Relaxed structures from a DFT study of Pd on Si's site in SiGe (F-43m)

They can include metastable forms and reference structures, such as a clean host or a free molecule. Learned potentials proposed many of the starting structures, and made any amorphous part.

A periodic cell (Ge128PdSi127), relaxed in HSE06:
256
Lattice="-11.1025 11.1025 11.1025 11.1025 -11.1025 11.1025 11.1025 11.1025 -11.1025" pbc="T T T"
Si 6.949 9.706 -6.949
Si 12.491 9.708 -6.936
Ge 11.103 8.317 -5.55
Ge 8.339 11.099 -5.568
Ge 8.33 5.547 -5.544
Ge 13.88 5.567 -5.507
Si 4.166 4.165 -4.167
Si 6.938 6.94 -4.165
Si 9.713 9.711 -4.167
Si 6.954 12.494 -4.192
Si 9.701 4.177 -4.122
Si 15.268 4.166 -4.137
Si 12.486 6.953 -4.135
Ge 8.313 2.78 -2.75
Ge 13.88 2.778 -2.752
Ge 5.547 5.559 -2.774
Ge 11.098 5.564 -2.75
Ge 8.319 8.331 -2.774
Ge 5.568 11.099 -2.821
Ge 11.099 11.102 -2.778
Ge 8.316 13.877 -2.776
Ge 5.547 16.65 -2.783
Ge 2.774 19.419 -2.776
Si 4.18 12.505 -1.465
Si 4.152 1.389 -1.38
Si 9.707 1.387 -1.372
Si 15.273 1.388 -1.373
Si 6.924 4.172 -1.375
Si 12.49 4.171 -1.372
Si 4.152 6.953 -1.393
Si 9.705 6.953 -1.375
Si 6.925 9.726 -1.393
Si 9.707 12.489 -1.391
Si 6.917 15.256 -1.383
Si 4.153 18.02 -1.384
Ge 2.703 11.177 -0.161
Ge 8.316 -0.005 0.007
Ge 13.885 -0.007 0.008
Ge 19.442 -0.005 0.007
Ge 0.007 2.78 0.001
Ge 5.538 2.78 0.007
Ge 11.095 2.783 0.008
Ge 16.664 2.781 0.007
Ge 2.769 5.564 -0.001
Ge 8.302 5.576 0.006
Ge 13.883 5.562 0.007
Ge 11.097 8.339 0.007
Ge 0.015 8.361 0
Ge 5.496 8.381 0
Ge 8.314 11.108 -0.001
Ge 5.517 13.863 0
Ge 2.76 16.62 0
Ge 0.005 19.417 -0.001
Si 1.387 1.388 1.388
Si 6.927 1.388 1.388
Si 12.49 1.388 1.388
Si 18.052 1.388 1.388
Si -1.378 4.173 1.386
Si 4.152 4.173 1.389
Si 9.699 4.179 1.387
Si 15.281 4.179 1.389
Si 12.49 6.95 1.388
Si 1.387 6.958 1.388
Si 6.902 6.976 1.385
Si 9.705 9.725 1.389
Si -1.291 9.812 1.411
Si 4.066 9.812 1.365
Pd 1.385 12.485 1.388
Si 6.92 12.49 1.388
Si -1.291 15.169 1.365
Si 4.066 15.169 1.41
Si 1.387 18.023 1.388
Si -1.378 20.807 1.389
Ge 0.007 -0.005 2.775
Ge 5.538 -0.005 2.769
Ge 11.095 -0.008 2.768
Ge 16.664 -0.005 2.769
Ge -2.763 2.78 2.769
Ge 2.768 2.78 2.775
Ge 8.316 2.781 2.769
Ge 13.885 2.783 2.768
Ge 0.005 5.564 2.777
Ge 5.537 5.567 2.773
Ge 11.097 5.561 2.769
Ge 8.31 8.341 2.773
Ge -2.722 8.381 2.776
Ge 2.76 8.361 2.776
Ge 5.517 11.117 2.776
Ge -2.742 13.863 2.776
Ge 8.314 13.872 2.777
Ge 0.014 16.62 2.776
Ge 5.496 16.599 2.776
Ge -2.762 19.413 2.773
Ge 2.769 19.417 2.777
Ge 0.072 11.176 2.939
Ge 2.699 13.803 2.933
Si 12.49 -1.395 4.148
Si 9.707 1.388 4.148
Si 15.273 1.387 4.148
Si 12.489 4.171 4.148
Si 6.924 -1.397 4.151
Si -1.378 1.389 4.156
Si 4.152 1.386 4.156
Si -4.15 4.172 4.151
Si 1.386 4.17 4.167
Si 6.928 4.172 4.153
Si 9.706 6.95 4.153
Si -1.377 6.953 4.169
Si 4.153 6.961 4.159
Si -4.15 9.726 4.169
Si 1.402 9.698 4.241
Si 6.917 9.724 4.159
Si -1.406 12.505 4.241
Si 4.177 12.475 4.238
Si 9.707 12.492 4.167
Si -4.142 15.256 4.159
Si 1.372 15.281 4.239
Si 6.924 15.255 4.169
Si -1.379 18.02 4.159
Si 4.152 18.027 4.169
Ge 5.546 -2.783 5.549
Ge 11.098 -2.789 5.526
Ge 16.659 -2.782 5.537
Ge 8.313 -0.004 5.526
Ge 13.88 -0.003 5.528
Ge 5.538 2.779 5.536
Ge 11.1 2.778 5.528
Ge 16.666 2.78 5.526
Ge -2.772 5.558 5.549
Ge 8.32 5.557 5.537
Ge 13.882 5.564 5.526
Ge -5.545 8.331 5.549
Ge 11.098 8.339 5.535
Ge 2.775 -0.003 5.553
Ge -0.001 2.778 5.553
Ge 2.774 5.561 5.552
Ge -0.004 8.309 5.596
Ge 5.547 8.331 5.558
Ge -2.794 11.099 5.597
Ge 2.79 11.087 5.614
Ge 8.316 11.103 5.552
Ge -5.542 13.877 5.552
Ge -0.016 13.893 5.614
Ge 5.567 13.88 5.595
Si 9.713 -6.936 6.942
Si 6.938 -4.165 6.941
Si 12.486 -4.178 6.911
Si 4.166 -1.389 6.942
Si 9.701 -1.401 6.898
Si 15.269 -1.391 6.913
Si 1.387 1.388 6.939
Si 6.924 1.384 6.911
Si 12.49 1.388 6.906
Si -1.391 4.165 6.942
Si 4.164 4.166 6.936
Si 9.711 4.166 6.913
Si 15.279 4.177 6.897
Si -4.163 6.94 6.941
Si 6.939 6.938 6.938
Si 12.494 6.954 6.911
Si -6.938 9.711 6.942
Si 9.711 9.713 6.936
Si 1.391 6.924 6.968
Si -1.392 9.711 6.966
Si 4.176 9.701 6.981
Si -4.179 12.494 6.968
Si 1.387 12.49 6.972
Si 6.953 12.486 6.967
Ge 8.339 -8.324 8.343
Ge 13.878 -8.324 8.325
Ge 5.557 -5.545 8.342
Ge 11.103 -5.541 8.326
Ge 2.779 -2.763 8.343
Ge 8.33 -2.772 8.32
Ge 13.88 -2.793 8.283
Ge 5.561 0 8.326
Ge 11.087 -0.015 8.265
Ge 2.778 2.776 8.325
Ge 8.31 2.778 8.283
Ge 13.893 2.79 8.264
Ge -0.004 5.538 8.343
Ge 5.558 5.547 8.329
Ge 11.099 5.568 8.283
Ge -2.782 8.32 8.342
Ge 8.33 8.319 8.329
Ge -5.565 11.099 8.344
Ge 11.102 11.1 8.325
Ge 2.779 8.314 8.352
Ge -0.003 11.1 8.35
Ge 5.564 11.098 8.352
Si 12.475 -1.404 9.639
Si 9.699 1.373 9.64
Si 12.505 4.18 9.638
Si 9.724 -9.716 9.722
Si 6.949 -6.931 9.725
Si 12.491 -6.932 9.711
Si 4.171 -4.153 9.725
Si 9.724 -4.142 9.719
Si 1.386 -1.378 9.722
Si 6.96 -1.378 9.719
Si 4.17 1.389 9.711
Si 1.389 4.152 9.723
Si 6.953 4.152 9.709
Si -1.397 6.928 9.725
Si 4.172 6.924 9.728
Si 9.725 6.925 9.709
Si -4.175 9.706 9.725
Si 1.387 9.707 9.73
Si 6.953 9.705 9.728
Si 12.488 9.708 9.711
Ge 11.178 2.702 10.944
Ge 8.34 -5.535 11.105
Ge 5.567 -2.762 11.105
Ge 2.78 0.007 11.103
Ge 8.361 0.015 11.103
Ge -0.006 2.768 11.104
Ge 5.563 2.77 11.101
Ge -2.792 5.537 11.105
Ge 2.78 5.538 11.109
Ge 8.381 5.496 11.102
Ge -5.566 8.311 11.105
Ge -0.006 8.316 11.11
Ge 5.576 8.302 11.108
Ge -8.335 11.097 11.104
Si 6.975 -4.127 12.493
Si 4.173 -1.377 12.489
Si 1.387 1.387 12.49
Si 6.957 1.388 12.491
Si -1.398 4.153 12.489
Si 4.173 4.153 12.492
Si -4.201 6.902 12.493
Si 1.387 6.928 12.491
Si 6.975 6.902 12.488
Si -6.95 9.705 12.489
Si -1.404 9.699 12.491
Si 4.178 9.699 12.49
Ge 5.575 -5.527 13.873
Ge 2.78 -2.763 13.872
Ge -0.006 0.007 13.878
Ge 5.563 0.006 13.88
Ge 2.78 2.768 13.878
Ge -0.005 5.538 13.872
Ge 5.567 5.537 13.876
Ge -2.801 8.302 13.873
Ge 2.78 8.316 13.871
Si 4.172 -4.149 15.253
Si 1.389 -1.377 15.258
Si 4.17 1.386 15.269
Si 1.386 4.153 15.258
Si -1.398 6.924 15.253
Si 4.171 6.928 15.256
Ge 2.779 5.538 16.638
Ge 2.778 0 16.656
Ge -0.003 2.776 16.656
Ge -2.784 5.547 16.652
Si 1.387 1.388 18.042

A periodic cell (Ge128PdSi127, charge -1, net moment 1 μB), relaxed in r2SCAN:
256
Lattice="-11.0935 11.0935 11.0935 11.0935 -11.0935 11.0935 11.0935 11.0935 -11.0935" pbc="T T T"
Si 9.714 9.709 -9.703
Ge 8.321 8.323 -8.322
Si 6.934 9.709 -6.935
Ge 13.867 5.548 -5.546
Ge 5.546 8.327 -5.546
Ge 11.094 8.321 -5.546
Ge 8.32 11.094 -5.547
Ge 5.546 13.867 -5.547
Si 15.253 4.16 -4.16
Si 6.935 6.927 -4.175
Si 12.482 6.936 -4.158
Si 4.164 9.709 -4.158
Si 9.706 9.707 -4.16
Si 6.933 12.48 -4.159
Si 4.16 15.254 -4.16
Ge 19.412 2.773 -2.769
Ge 5.55 5.539 -2.788
Ge 11.088 5.542 -2.785
Ge 16.638 5.545 -2.77
Ge 2.782 8.316 -2.775
Ge 8.318 8.314 -2.78
Ge 5.548 11.095 -2.77
Ge 11.09 11.092 -2.771
Ge 2.776 13.869 -2.771
Ge 8.319 13.866 -2.77
Si 15.248 1.388 -1.388
Si 1.398 4.151 -1.392
Si 6.936 4.155 -1.397
Si 12.474 4.158 -1.392
Si 18.025 4.159 -1.383
Si 4.169 6.922 -1.392
Si 9.704 6.928 -1.392
Si 1.398 9.696 -1.386
Si 6.934 9.702 -1.388
Si 4.161 12.482 -1.383
Si 9.705 12.479 -1.383
Si 1.39 15.252 -1.381
Ge 2.779 0.002 -0.004
Ge 8.309 0.011 -0.006
Ge 13.859 0.004 -0.001
Ge 19.418 0.001 0.001
Ge 0.007 2.77 -0.001
Ge 5.557 2.763 -0.006
Ge 11.087 2.772 -0.004
Ge 16.635 2.773 0.001
Ge 2.809 5.511 -0.003
Ge 8.318 5.541 -0.004
Ge 13.861 5.543 -0.002
Ge 0.076 8.244 -0.005
Ge 5.55 8.313 -0.001
Ge 11.088 8.314 -0.002
Ge 2.777 11.09 0.002
Ge 8.319 11.089 0.001
Ge 0.003 13.866 0.003
Ge 5.547 13.872 0.001
Ge 2.778 16.646 -0.002
Ge 0.005 19.418 -0.002
Si 4.168 -1.378 1.388
Si 9.684 -1.364 1.391
Si 15.247 -1.382 1.386
Si 1.394 1.385 1.389
Si 6.933 1.387 1.39
Si 12.472 1.389 1.389
Si 18.027 1.387 1.385
Si 4.182 4.138 1.391
Si -1.381 4.156 1.386
Si 9.699 4.152 1.388
Si 15.246 4.158 1.39
Si 1.438 6.882 1.389
Si 6.935 6.926 1.389
Si 12.465 6.919 1.387
Si -1.276 9.596 1.392
Si 4.164 9.701 1.386
Si 9.704 9.7 1.39
Si 1.39 12.477 1.388
Si 6.933 12.48 1.385
Si -1.37 15.27 1.385
Si 4.162 15.261 1.39
Si 1.402 18.042 1.387
Ge 2.784 -2.762 2.778
Ge 8.313 -2.764 2.781
Ge 13.856 -2.762 2.776
Ge 0.008 0.001 2.78
Ge 5.55 0.004 2.783
Ge 11.084 0.007 2.781
Ge 16.639 0.001 2.772
Ge -2.772 2.773 2.772
Ge 2.782 2.767 2.781
Ge 8.316 2.77 2.783
Ge 13.858 2.773 2.78
Ge 0.01 5.536 2.776
Ge 5.553 5.538 2.781
Ge 11.082 5.536 2.778
Ge 16.638 5.545 2.771
Ge -2.756 8.306 2.772
Ge 2.784 8.31 2.776
Ge 8.319 8.312 2.78
Ge 13.85 8.304 2.768
Ge 0.015 11.076 2.772
Ge 5.548 11.092 2.773
Ge 11.09 11.092 2.771
Ge 2.776 13.869 2.771
Ge 0.016 16.657 2.768
Si -1.41 12.488 4.098
Si 9.7 -4.154 4.167
Si 4.164 -4.149 4.173
Si 15.249 -4.147 4.163
Si 1.397 -1.382 4.173
Si 6.932 -1.381 4.177
Si 12.474 -1.38 4.167
Si -1.386 1.387 4.161
Si 4.165 1.386 4.177
Si 9.701 1.388 4.177
Si 15.252 1.387 4.161
Si 1.392 4.154 4.167
Si 6.934 4.155 4.177
Si 12.469 4.156 4.173
Si 18.025 4.158 4.158
Si -1.383 6.921 4.163
Si 4.166 6.928 4.167
Si 9.702 6.923 4.173
Si 15.25 6.933 4.155
Si 1.399 9.703 4.163
Si 6.933 9.705 4.161
Si 12.479 9.704 4.155
Si 4.162 12.482 4.159
Si 9.704 12.479 4.159
Si 1.387 15.257 4.155
Si -1.384 18.027 4.155
Ge 13.865 -5.545 5.543
Ge -2.773 5.541 5.547
Ge 13.866 5.547 5.547
Ge 0.001 8.319 5.543
Ge 11.093 8.319 5.548
Ge -2.777 11.098 5.505
Ge 2.78 11.093 5.547
Ge 8.319 11.094 5.547
Ge -0.013 13.858 5.517
Ge 5.547 13.867 5.547
Ge -2.783 16.628 5.517
Ge 8.317 -5.546 5.551
Ge 5.547 -2.762 5.571
Ge 11.09 -2.77 5.555
Ge 2.784 0.001 5.571
Ge 8.317 0.003 5.57
Ge 13.866 0.003 5.551
Ge 0 2.771 5.551
Ge 5.55 2.77 5.57
Ge 11.082 2.773 5.571
Ge 2.776 5.544 5.556
Ge 8.32 5.536 5.571
Ge 5.549 8.319 5.552
Si 9.704 -6.937 6.935
Si 6.937 -4.161 6.944
Si 12.482 -4.162 6.935
Si 1.385 1.39 6.944
Si 12.481 1.384 6.943
Si -1.391 4.158 6.935
Si -4.163 6.941 6.918
Si 1.385 6.936 6.935
Si 6.93 6.934 6.945
Si 12.477 6.931 6.936
Si -1.396 9.716 6.91
Si 4.162 9.711 6.935
Si 9.707 9.707 6.934
Si -4.16 12.481 6.903
Si 1.379 12.483 6.919
Si 6.933 12.48 6.935
Si -1.391 15.25 6.91
Si 4.178 -1.368 6.979
Si 9.707 -1.387 6.952
Si 6.933 1.387 6.969
Si 9.688 4.142 6.979
Si 4.159 4.161 6.952
Ge 11.097 -5.555 8.318
Ge 2.774 -2.772 8.33
Ge 8.319 -2.773 8.338
Ge 11.094 0.001 8.337
Ge 2.772 2.773 8.338
Ge 5.548 5.546 8.339
Ge 11.092 5.546 8.33
Ge -5.545 5.554 8.313
Ge -0.009 5.551 8.318
Ge -2.778 8.328 8.305
Ge 2.769 8.329 8.318
Ge 8.322 8.323 8.323
Ge -5.544 11.097 8.301
Ge -0.008 11.098 8.305
Ge 5.548 11.095 8.324
Ge -2.777 13.864 8.301
Ge 2.767 13.865 8.313
Ge 5.566 0.019 8.392
Ge 8.301 2.754 8.392
Si 9.712 -9.707 9.705
Si 4.162 -4.162 9.713
Si 9.718 -4.171 9.708
Si 1.383 -1.384 9.713
Si -4.161 4.166 9.705
Si 1.375 4.171 9.708
Si -6.931 6.939 9.701
Si -1.396 6.945 9.701
Si 4.149 6.945 9.708
Si 9.704 6.936 9.713
Si -9.702 9.71 9.701
Si -4.163 9.713 9.696
Si 1.375 9.716 9.701
Si 6.934 9.709 9.71
Si -6.928 12.478 9.696
Si -1.393 12.483 9.696
Si 6.977 -1.375 9.769
Si 9.697 1.344 9.767
Si 4.17 1.428 9.768
Si 6.891 4.148 9.77
Ge 8.323 -5.55 11.096
Ge 5.548 -2.775 11.097
Ge 2.77 0.001 11.097
Ge -0.005 2.777 11.096
Ge 8.319 5.549 11.097
Ge -2.777 5.555 11.093
Ge 2.696 5.624 11.088
Ge -5.545 8.327 11.09
Ge 5.543 8.325 11.096
Ge -0.037 8.357 11.091
Ge 8.434 -0.112 11.218
Ge 5.43 2.887 11.218
Pd 6.932 1.388 12.295
Si 6.936 -4.163 12.482
Si 4.143 -1.403 12.478
Si 1.382 1.39 12.482
Si -1.392 4.166 12.48
Si 4.048 4.272 12.487
Si -4.162 6.941 12.482
Si 6.93 6.938 12.482
Si 1.334 6.986 12.483
Ge 5.564 0.022 13.756
Ge 8.3 2.753 13.757
Ge -2.775 2.775 13.866
Ge 2.757 2.791 13.866
Ge -5.546 5.556 13.873
Ge -0.012 5.558 13.869
Ge 5.529 5.562 13.866
Si 6.925 -1.361 15.191
Si 4.182 1.38 15.193
Si 6.941 4.137 15.192
Si -4.161 4.162 15.255
Si 1.373 4.165 15.257
Ge 5.556 -2.76 16.609
Ge 2.785 0.01 16.611
Ge -0.007 2.774 16.641
Ge 5.55 2.77 16.599
Si 4.164 -1.382 18.003
Si 1.393 1.385 18.012
Si 4.168 4.152 18.004
Ge 2.778 -2.768 19.402
Ge 0.006 0.002 19.407
Ge 2.781 2.77 19.399

A periodic cell (Ge128PdSi127, charge +1, net moment 1 μB), relaxed in DD-r2SCAN (7.7% exact exchange):
256
Lattice="-11.077 11.077 11.077 11.077 -11.077 11.077 11.077 11.077 -11.077" pbc="T T T"
Si 9.693 9.689 -9.69
Ge 11.075 11.074 -8.306
Si 6.924 9.69 -6.922
Si 12.459 9.689 -6.924
Si 9.689 12.462 -6.92
Ge 8.307 5.536 -5.538
Ge 13.855 5.535 -5.535
Ge 5.538 8.309 -5.537
Ge 11.076 8.301 -5.542
Ge 8.303 11.074 -5.534
Ge 5.539 13.848 -5.541
Si 6.921 6.925 -4.152
Si 12.457 6.919 -4.154
Si 9.691 9.69 -4.155
Si 4.151 4.158 -4.149
Si 9.689 4.157 -4.148
Si 15.235 4.153 -4.144
Si 6.917 12.469 -4.148
Ge 2.769 2.769 -2.768
Ge 8.306 2.771 -2.766
Ge 13.848 2.77 -2.762
Ge 5.536 5.543 -2.767
Ge 11.075 5.539 -2.766
Ge 2.77 8.32 -2.763
Ge 8.306 8.308 -2.769
Ge 13.846 8.305 -2.771
Ge 5.529 11.074 -2.76
Ge 5.538 16.613 -2.769
Ge 2.77 19.378 -2.765
Si 4.156 1.385 -1.387
Si 9.688 1.385 -1.381
Si 15.233 1.384 -1.38
Si 1.385 4.154 -1.383
Si 6.919 4.157 -1.382
Si 12.459 4.154 -1.381
Si 4.148 6.931 -1.379
Si 9.69 6.926 -1.382
Si 15.227 6.921 -1.383
Si 6.923 9.699 -1.38
Si 12.459 9.691 -1.386
Si 4.141 12.491 -1.371
Si 4.149 17.987 -1.38
Ge 8.304 -0.002 0.001
Ge 13.847 0 0.001
Ge 19.388 -0.002 0.004
Ge 0.004 2.77 0.005
Ge 5.537 2.769 0
Ge 11.073 2.771 0.001
Ge 16.618 2.769 0.003
Ge 2.768 5.539 0.001
Ge 8.302 5.544 -0.001
Ge 13.845 5.538 0.002
Ge 5.533 8.319 -0.001
Ge 11.078 8.308 0
Ge 2.758 11.082 0.013
Ge 8.313 11.08 0.001
Ge 5.55 13.85 0.006
Ge 2.76 16.597 0.009
Ge 0.001 19.381 0.002
Si 15.232 -1.386 1.387
Si 1.384 1.383 1.385
Si 6.92 1.384 1.384
Si 12.461 1.386 1.385
Si 18.002 1.384 1.386
Si -1.384 4.154 1.386
Si 4.152 4.154 1.384
Si 9.688 4.157 1.386
Si 15.234 4.157 1.384
Si 1.384 6.925 1.385
Si 6.918 6.93 1.391
Si 12.461 6.923 1.385
Si 4.149 9.71 1.413
Si 9.696 9.693 1.385
Si 6.932 12.461 1.388
Pd 1.384 12.564 1.385
Si 4.155 15.215 1.389
Si 1.384 17.995 1.385
Ge 8.306 -2.772 2.77
Ge 13.845 -2.769 2.768
Ge 5.535 -0.002 2.766
Ge 11.075 0 2.768
Ge 16.618 -0.002 2.769
Ge -2.769 2.769 2.77
Ge 2.764 2.77 2.765
Ge 8.304 2.769 2.767
Ge 13.849 2.771 2.769
Ge 0 5.539 2.769
Ge 5.537 5.539 2.768
Ge 11.077 5.538 2.768
Ge -2.765 8.319 2.771
Ge 2.773 8.302 2.773
Ge 8.314 8.307 2.77
Ge 0.009 11.082 2.756
Ge 5.559 11.078 2.784
Ge 0.008 16.597 2.761
Ge -2.766 19.378 2.77
Ge 2.767 19.381 2.768
Ge 2.857 13.814 2.854
Si 6.918 -1.388 4.148
Si 4.143 1.381 4.144
Si 9.689 1.384 4.15
Si -1.38 6.931 4.148
Si 1.412 9.711 4.147
Si -1.373 12.491 4.141
Si 15.228 -4.151 4.156
Si 12.461 -1.384 4.151
Si 15.234 1.385 4.151
Si -4.151 4.157 4.152
Si 1.383 4.154 4.153
Si 6.92 4.153 4.151
Si 12.463 4.154 4.151
Si 4.158 6.92 4.159
Si 9.695 6.921 4.153
Si 6.937 9.686 4.163
Si 4.218 12.446 4.218
Si 1.389 15.214 4.153
Si -1.381 17.987 4.15
Si 4.153 17.999 4.153
Ge 8.314 -5.536 5.542
Ge 13.846 -5.533 5.544
Ge 5.538 -2.77 5.539
Ge 11.076 -2.769 5.533
Ge 2.765 -0.002 5.535
Ge 8.301 -0.001 5.53
Ge 13.845 0.003 5.533
Ge -0.001 2.769 5.537
Ge 5.521 2.771 5.522
Ge 11.074 2.77 5.532
Ge -2.768 5.543 5.537
Ge 2.767 5.539 5.538
Ge 8.304 5.541 5.533
Ge 13.847 5.539 5.536
Ge -5.538 8.308 5.539
Ge -0.002 8.32 5.533
Ge 5.541 8.308 5.542
Ge 11.077 8.305 5.541
Ge -2.761 11.074 5.53
Ge 8.316 11.076 5.545
Ge 0.006 13.849 5.549
Ge 2.783 11.078 5.559
Ge 5.581 13.856 5.581
Si 9.695 -6.924 6.926
Si 6.921 -4.156 6.922
Si 12.455 -4.146 6.928
Si 4.147 -1.388 6.919
Si 9.683 -1.391 6.91
Si 15.226 -1.378 6.924
Si 1.383 1.384 6.921
Si 6.896 1.378 6.897
Si 12.458 1.384 6.915
Si -1.383 4.158 6.919
Si 4.15 4.153 6.921
Si 9.687 4.152 6.914
Si 15.233 4.157 6.918
Si -4.153 6.925 6.922
Si 1.39 6.931 6.918
Si 6.924 6.921 6.925
Si 12.465 6.919 6.924
Si -6.923 9.69 6.925
Si -1.381 9.699 6.923
Si 4.162 9.686 6.937
Si 9.698 9.689 6.928
Si -4.149 12.469 6.918
Si 1.388 12.461 6.932
Si 6.949 12.455 6.95
Ge 8.324 -8.306 8.325
Ge 5.541 -5.536 8.314
Ge 11.078 -5.538 8.309
Ge 8.304 -2.769 8.305
Ge 0 -0.002 8.305
Ge 5.529 -0.001 8.302
Ge 11.063 0.001 8.288
Ge -2.767 2.771 8.307
Ge 2.766 2.769 8.305
Ge 8.264 2.779 8.265
Ge 13.84 2.772 8.297
Ge -0.001 5.544 8.303
Ge 5.531 5.541 8.305
Ge 11.067 5.535 8.305
Ge -2.77 8.309 8.306
Ge 2.769 8.308 8.314
Ge 8.307 8.307 8.308
Ge -5.535 11.074 8.303
Ge 0 11.08 8.314
Ge 5.544 11.076 8.317
Si 9.628 1.369 9.629
Si 9.702 -9.696 9.703
Si 6.925 -6.924 9.696
Si 9.687 -4.157 9.688
Si 6.908 -1.391 9.684
Si 12.433 -1.366 9.699
Si -1.382 1.385 9.689
Si 4.148 1.384 9.69
Si 12.457 4.137 9.694
Si -4.148 4.157 9.69
Si 1.385 4.157 9.688
Si 6.913 4.153 9.688
Si -1.382 6.926 9.69
Si 4.152 6.921 9.696
Si 9.693 6.921 9.694
Si -9.691 9.689 9.694
Si -4.156 9.69 9.692
Si 1.384 9.693 9.696
Si 6.927 9.689 9.699
Ge 10.989 2.736 10.993
Ge 8.308 -5.538 11.079
Ge 5.531 -2.77 11.077
Ge 11.073 -2.775 11.074
Ge 2.767 0 11.076
Ge 8.286 0.001 11.063
Ge 0 2.771 11.074
Ge 5.531 2.77 11.075
Ge -2.766 5.539 11.076
Ge 2.767 5.538 11.078
Ge 8.303 5.536 11.068
Ge -5.543 8.301 11.076
Ge 0 8.308 11.079
Ge 5.539 8.305 11.077
Ge -8.306 11.074 11.076
Si 9.696 -1.367 12.433
Si 6.927 -4.147 12.455
Si 4.15 -1.384 12.462
Si 1.384 1.386 12.462
Si 6.913 1.384 12.458
Si 9.691 4.138 12.458
Si -1.382 4.154 12.46
Si 4.15 4.154 12.463
Si -4.154 6.92 12.458
Si 1.384 6.923 12.462
Si 6.922 6.92 12.466
Si -6.925 9.689 12.46
Si -1.387 9.691 12.46
Ge 5.543 -5.533 13.847
Ge 2.767 -2.769 13.846
Ge 0.001 0 13.848
Ge 5.532 0.002 13.846
Ge -2.762 2.77 13.849
Ge 2.768 2.771 13.85
Ge 8.295 2.773 13.841
Ge 0.001 5.538 13.846
Ge 5.534 5.539 13.848
Ge -5.535 5.536 13.856
Si 4.155 -4.151 15.229
Si 1.386 -1.386 15.233
Si 6.922 -1.378 15.226
Si -1.38 1.384 15.234
Si 4.15 1.385 15.235
Si -4.145 4.153 15.236
Si 1.383 4.157 15.235
Si 6.916 4.157 15.234
Si -1.384 6.921 15.228
Ge 2.768 -0.002 16.619
Ge 0.003 2.769 16.619
Ge 5.535 2.771 16.617
Si 1.385 1.384 18.003
Ge 0.003 -0.002 19.389
